Relaxed structures: Ge/Si0.6875Ge0.3125 on Si0.3125Ge0.6875(001)

Each layer is strained to the substrate's lattice, and an alloy is one quasirandom cell.

Bulk Si0.6875Ge0.3125, strained in its (001) plane (10 Ge and 22 Si atoms), relaxed in r2SCAN+rVV10:
32
Lattice="7.8941 0 0 0 7.8941 0 0 0 10.8512" pbc="T T T"
Si 0.027 3.947 0.636
Si 3.918 3.951 0.641
Si 0.004 0 0.668
Ge 3.943 7.889 0.675
Si 5.953 0.003 2.006
Ge 5.92 3.942 1.982
Si 1.972 3.968 2.002
Si 1.94 7.873 2.025
Ge 5.925 1.946 3.404
Ge 1.968 1.973 3.38
Si 1.944 5.921 3.359
Ge 5.951 5.945 3.38
Si 0.029 5.903 4.747
Ge 3.918 5.957 4.741
Si 3.942 1.937 4.762
Si 0.005 1.991 4.768
Si 3.94 0.022 6.147
Si 0.005 3.95 6.079
Ge 3.944 3.924 6.097
Ge 0.009 7.892 6.127
Si 1.996 0.005 7.498
Si 5.901 0.001 7.493
Ge 1.941 3.943 7.491
Ge 5.954 3.948 7.485
Si 1.967 1.949 8.843
Si 5.927 1.954 8.847
Si 1.971 5.946 8.836
Si 5.923 5.943 8.84
Si 0.008 1.96 10.178
Si 3.939 1.991 10.16
Si 0.003 5.935 10.172
Si 3.944 5.903 10.153

A superlattice of the two layers (64 Ge and 32 Si atoms), relaxed in r2SCAN:
96
Lattice="7.8941 0 0 0 7.8941 0 0 0 33.3851" pbc="T T T"
Ge 3.937 0.023 0.716
Ge 3.943 3.927 0.707
Ge 0.006 3.951 0.697
Ge 0.011 7.891 0.692
Ge 1.968 0.005 2.144
Ge 5.928 -0.001 2.125
Ge 1.973 3.944 2.138
Ge 5.923 3.949 2.127
Ge 1.97 1.976 3.567
Ge 5.924 1.974 3.554
Ge 1.974 5.92 3.56
Ge 5.921 5.922 3.556
Ge 3.949 1.975 4.984
Ge 7.892 1.974 4.989
Ge 0 5.922 4.985
Ge 3.948 5.921 4.984
Ge 3.948 0.001 6.41
Ge 7.893 0 6.413
Ge 3.949 3.948 6.411
Ge 7.893 3.949 6.413
Ge 1.974 0 7.837
Ge 5.92 0 7.838
Ge 1.974 3.948 7.838
Ge 5.92 3.948 7.839
Ge 1.974 1.974 9.264
Ge 5.92 1.974 9.263
Ge 1.974 5.921 9.265
Ge 5.92 5.921 9.264
Ge 3.948 1.974 10.691
Ge 7.893 1.973 10.689
Ge 3.948 5.921 10.691
Ge 7.893 5.922 10.689
Ge 3.949 0 12.118
Ge 7.892 0.001 12.116
Ge 3.947 3.947 12.117
Ge 7.893 3.947 12.112
Ge 1.973 0 13.537
Ge 5.921 0.001 13.549
Ge 1.97 3.947 13.538
Ge 5.923 3.946 13.542
Ge 1.97 1.972 14.958
Ge 5.923 1.978 14.977
Ge 1.968 5.921 14.96
Ge 5.925 5.916 14.97
Ge 0.01 1.974 16.404
Ge 3.936 1.994 16.392
Ge 0.004 5.92 16.405
Ge 3.942 5.899 16.385
Si 0.005 0.001 17.78
Si 0.029 3.945 17.773
Si 3.916 3.951 17.774
Ge 3.941 7.889 17.803
Si 5.958 0.003 19.12
Ge 5.919 3.941 19.105
Si 1.972 3.967 19.127
Si 1.934 7.873 19.141
Ge 5.926 1.944 20.522
Ge 1.968 1.97 20.5
Si 1.942 5.922 20.476
Ge 5.953 5.947 20.497
Si 3.942 1.934 21.878
Si 0.005 1.988 21.886
Si 0.029 5.904 21.864
Ge 3.917 5.959 21.856
Si 0.005 3.949 23.193
Ge 3.944 3.923 23.21
Ge 0.009 7.891 23.244
Si 3.94 0.021 23.263
Si 1.996 0.004 24.612
Si 5.9 0.001 24.606
Ge 1.941 3.943 24.604
Ge 5.954 3.947 24.598
Si 1.971 5.946 25.948
Si 1.967 1.947 25.954
Si 5.927 1.952 25.959
Si 5.923 5.943 25.952
Si 0.008 1.957 27.287
Si 3.939 1.99 27.268
Si 0.003 5.937 27.28
Si 3.943 5.903 27.261
Si 0.004 0 28.63
Si 0.028 3.947 28.586
Si 3.917 3.951 28.597
Ge 3.943 7.889 28.634
Ge 5.924 3.941 29.93
Si 5.951 0.003 29.966
Si 1.968 3.967 29.951
Si 1.942 7.873 29.986
Ge 1.968 1.979 31.335
Si 1.941 5.914 31.311
Ge 5.955 5.939 31.333
Ge 5.926 1.952 31.36
Si 0.006 1.978 32.723
Si 3.941 1.97 32.712
Si 0.031 5.916 32.701
Ge 3.916 5.926 32.687
